Relaxed structures: P-62m SrAs(10-10) on Pnnm RuSb2(010)

2 cells of SrAs(10-10) on 5 of RuSb2(010), with [0001] along [100]; the film is strained by −3.1% and −4.5% in the plane and +2.8% along its normal. The learned potential PET-MAD placed the film on the substrate, for up to three pairs of terminations. DFT then relaxed up to 6 Å on each side of the interface, with the rest of the substrate held and the rest of the film rigid, and the same atoms of each slab alone.

The interface (48 As, 35 Ru, 70 Sb and 48 Sr atoms), relaxed in r2SCAN+rVV10:
201
Lattice="0 5.9599 0 -16.0062 0 0 0 0 64.8" pbc="T T F"
Sb -14.407 4.1 6.832
Sb -11.205 4.1 6.832
Sb -8.004 4.1 6.832
Sb -4.803 4.1 6.832
Sb -1.602 4.1 6.832
Ru -12.804 5.875 7.97
Ru -9.602 5.875 7.97
Ru -6.401 5.875 7.97
Ru -3.2 5.875 7.97
Ru 0.001 5.875 7.97
Sb -14.403 1.877 8.746
Sb -11.202 1.877 8.746
Sb -8 1.877 8.746
Sb -4.799 1.877 8.746
Sb -1.598 1.877 8.746
Sb -12.807 4.862 10.274
Sb -9.605 4.862 10.274
Sb -6.404 4.862 10.274
Sb -3.203 4.862 10.274
Sb -0.002 4.862 10.274
Ru -14.409 2.97 11.188
Ru -11.207 2.97 11.188
Ru -8.006 2.97 11.188
Ru -4.805 2.97 11.188
Ru -1.604 2.97 11.188
Sb -12.805 1.085 12.14
Sb -9.604 1.085 12.14
Sb -6.402 1.085 12.14
Sb -3.201 1.085 12.14
Sb 0 1.085 12.14
Sb -14.405 4.065 13.593
Sb -11.204 4.065 13.593
Sb -8.003 4.065 13.593
Sb -4.802 4.065 13.593
Sb -1.601 4.065 13.593
Ru -12.805 0 14.541
Ru -9.604 0 14.541
Ru -6.402 0 14.541
Ru -3.201 0 14.541
Ru 0 0 14.541
Sb -14.405 1.895 15.489
Sb -11.204 1.895 15.489
Sb -8.003 1.895 15.489
Sb -4.802 1.895 15.489
Sb -1.601 1.895 15.489
Sb -12.805 4.875 16.941
Sb -9.604 4.875 16.941
Sb -6.402 4.875 16.941
Sb -3.201 4.875 16.941
Sb 0 4.875 16.941
Ru -14.405 2.98 17.889
Ru -11.204 2.98 17.889
Ru -8.003 2.98 17.889
Ru -4.802 2.98 17.889
Ru -1.601 2.98 17.889
Sb -12.805 1.085 18.837
Sb -9.604 1.085 18.837
Sb -6.402 1.085 18.837
Sb -3.201 1.085 18.837
Sb 0 1.085 18.837
Sb -14.405 4.065 20.289
Sb -11.204 4.065 20.289
Sb -8.003 4.065 20.289
Sb -4.802 4.065 20.289
Sb -1.601 4.065 20.289
Ru -12.805 0 21.237
Ru -9.604 0 21.237
Ru -6.402 0 21.237
Ru -3.201 0 21.237
Ru 0 0 21.237
Sb -14.405 1.895 22.185
Sb -11.204 1.895 22.185
Sb -8.003 1.895 22.185
Sb -4.802 1.895 22.185
Sb -1.601 1.895 22.185
Sb -12.805 4.875 23.637
Sb -9.604 4.875 23.637
Sb -6.402 4.875 23.637
Sb -3.201 4.875 23.637
Sb 0 4.875 23.637
Ru -8.018 3.002 24.545
Ru -14.399 3.001 24.59
Ru -11.191 2.995 24.618
Ru -4.783 2.973 24.639
Ru -1.61 2.996 24.612
Sb -15.995 1.116 25.505
Sb -12.804 1.104 25.49
Sb -9.588 1.107 25.541
Sb -6.4 1.087 25.484
Sb -3.221 1.079 25.573
Sb -8.005 4.214 26.836
Sb -1.59 4.24 26.912
Sb -14.392 4.158 26.959
Sb -11.177 4.203 26.962
Sb -4.797 4.016 27.122
Ru -12.812 0.091 27.847
Ru -6.382 5.952 27.796
Ru -15.935 0.125 27.883
Ru -3.172 0.016 28.007
Ru -9.608 0.07 27.983
Sb -7.853 2.047 28.516
Sb -1.673 1.992 28.593
Sb -11.165 1.943 28.717
Sb -14.319 1.951 28.849
Sb -4.923 1.535 29.264
As -10.295 5.248 30.628
As -2.504 5.38 30.677
Sr -5.314 4.274 30.781
Sr -13.291 4.333 30.861
As -2.368 2.974 31.036
As -10.621 2.867 31.148
Sr -7.968 1.04 31.278
Sr -16.001 1.102 31.286
Sr -3.619 1.15 33.337
Sr -11.598 1.119 33.446
As -14.397 2.416 33.507
As -6.394 2.421 33.486
Sr -8.954 4.116 33.471
Sr -0.955 4.144 33.503
As -14.369 5.834 33.482
As -6.369 5.832 33.522
Sr -13.173 4.128 35.768
Sr -5.17 4.128 35.768
As -10.398 2.854 35.916
As -2.395 2.854 35.916
As -10.363 5.383 35.912
As -2.36 5.383 35.912
Sr -15.768 1.145 36.045
Sr -7.765 1.145 36.045
Sr -11.767 1.146 38.233
Sr -3.764 1.146 38.233
As -14.4 2.854 38.361
As -6.397 2.854 38.361
As -14.366 5.382 38.363
As -6.362 5.382 38.363
Sr -9.171 4.127 38.506
Sr -1.168 4.127 38.506
Sr -15.539 1.135 40.819
Sr -7.536 1.135 40.819
As -10.389 2.375 40.817
As -2.385 2.375 40.817
Sr -12.944 4.11 40.817
Sr -4.941 4.11 40.817
As -10.409 5.866 40.817
As -2.406 5.866 40.817
Sr -9.171 4.128 43.126
Sr -1.168 4.128 43.126
As -14.399 2.854 43.274
As -6.396 2.854 43.274
As -14.365 5.383 43.27
As -6.362 5.383 43.27
Sr -11.767 1.145 43.404
Sr -3.764 1.145 43.404
Sr -15.769 1.146 45.591
Sr -7.766 1.146 45.591
As -10.399 2.854 45.719
As -2.396 2.854 45.719
As -10.364 5.382 45.721
As -2.361 5.382 45.721
Sr -13.173 4.127 45.864
Sr -5.17 4.127 45.864
Sr -11.537 1.135 48.176
Sr -3.534 1.135 48.176
As -14.39 2.375 48.175
As -6.387 2.375 48.175
Sr -8.942 4.11 48.175
Sr -0.939 4.11 48.175
As -14.41 5.866 48.175
As -6.407 5.866 48.175
Sr -13.173 4.128 50.484
Sr -5.17 4.128 50.484
As -10.398 2.854 50.632
As -2.395 2.854 50.632
As -10.363 5.383 50.628
As -2.36 5.383 50.628
Sr -15.768 1.145 50.761
Sr -7.765 1.145 50.761
Sr -11.767 1.146 52.949
Sr -3.764 1.146 52.949
As -14.4 2.854 53.077
As -6.397 2.854 53.077
As -14.366 5.382 53.079
As -6.362 5.382 53.079
Sr -9.171 4.127 53.222
Sr -1.168 4.127 53.222
Sr -15.514 1.139 55.526
Sr -7.511 1.139 55.526
Sr -12.935 4.117 55.478
Sr -4.932 4.117 55.478
As -10.386 2.381 55.598
As -2.382 2.381 55.598
As -10.381 5.859 55.603
As -2.378 5.859 55.603
Sr -9.013 4.116 57.791
Sr -1.01 4.116 57.791
As -14.363 2.878 57.918
As -6.36 2.878 57.918
As -14.361 5.359 57.91
As -6.358 5.359 57.91
Sr -11.998 1.139 58.018
Sr -3.995 1.139 58.018

The strained slab of P-62m SrAs(10-10) alone (48 As and 48 Sr atoms), relaxed in r2SCAN+rVV10:
96
Lattice="0 5.9599 0 -16.0062 0 0 0 0 40.32" pbc="T T F"
Sr -15.968 1.199 6.649
Sr -7.964 1.199 6.649
As -10.334 2.918 6.703
As -2.331 2.919 6.702
As -10.326 5.429 6.694
As -2.325 5.431 6.695
Sr -12.964 4.181 6.896
Sr -4.962 4.18 6.896
Sr -11.469 1.197 9.11
Sr -3.466 1.197 9.11
As -14.351 2.445 9.069
As -6.348 2.445 9.07
Sr -8.919 4.176 9.142
Sr -0.916 4.176 9.142
As -14.352 5.917 9.069
As -6.349 5.917 9.07
Sr -13.138 4.187 11.432
Sr -5.135 4.187 11.432
As -10.363 2.913 11.58
As -2.36 2.913 11.58
As -10.329 5.442 11.576
As -2.326 5.442 11.576
Sr -15.734 1.204 11.709
Sr -7.731 1.204 11.709
Sr -11.733 1.206 13.897
Sr -3.73 1.206 13.897
As -14.366 2.913 14.025
As -6.363 2.913 14.025
As -14.331 5.441 14.027
As -6.328 5.441 14.027
Sr -9.137 4.186 14.17
Sr -1.134 4.186 14.17
Sr -15.505 1.194 16.483
Sr -7.502 1.194 16.483
As -10.354 2.434 16.481
As -2.351 2.434 16.481
Sr -12.909 4.169 16.481
Sr -4.906 4.169 16.481
As -10.374 5.926 16.481
As -2.371 5.926 16.481
Sr -9.137 4.187 18.79
Sr -1.134 4.187 18.79
As -14.365 2.913 18.938
As -6.362 2.913 18.938
As -14.33 5.442 18.934
As -6.327 5.442 18.934
Sr -11.732 1.204 19.067
Sr -3.729 1.204 19.067
Sr -15.734 1.206 21.255
Sr -7.731 1.206 21.255
As -10.364 2.913 21.383
As -2.361 2.913 21.383
As -10.329 5.441 21.385
As -2.326 5.441 21.385
Sr -13.139 4.186 21.528
Sr -5.135 4.186 21.528
Sr -11.503 1.194 23.841
Sr -3.5 1.194 23.841
As -14.356 2.434 23.839
As -6.353 2.434 23.839
Sr -8.908 4.169 23.839
Sr -0.905 4.169 23.839
As -14.376 5.926 23.839
As -6.373 5.926 23.839
Sr -13.138 4.187 26.148
Sr -5.135 4.187 26.148
As -10.363 2.913 26.296
As -2.36 2.913 26.296
As -10.329 5.442 26.292
As -2.326 5.442 26.292
Sr -15.734 1.204 26.425
Sr -7.731 1.204 26.425
Sr -11.733 1.206 28.613
Sr -3.73 1.206 28.613
As -14.366 2.913 28.741
As -6.363 2.913 28.741
As -14.331 5.441 28.743
As -6.328 5.441 28.743
Sr -9.137 4.186 28.886
Sr -1.134 4.186 28.886
Sr -12.9 4.176 31.143
Sr -4.897 4.176 31.143
Sr -15.48 1.198 31.19
Sr -7.477 1.198 31.19
As -10.351 2.44 31.262
As -2.348 2.44 31.262
As -10.347 5.918 31.267
As -2.344 5.918 31.267
Sr -8.978 4.175 33.455
Sr -0.975 4.175 33.455
As -14.329 2.937 33.582
As -6.325 2.937 33.582
As -14.327 5.418 33.574
As -6.324 5.418 33.574
Sr -11.964 1.198 33.682
Sr -3.961 1.198 33.682
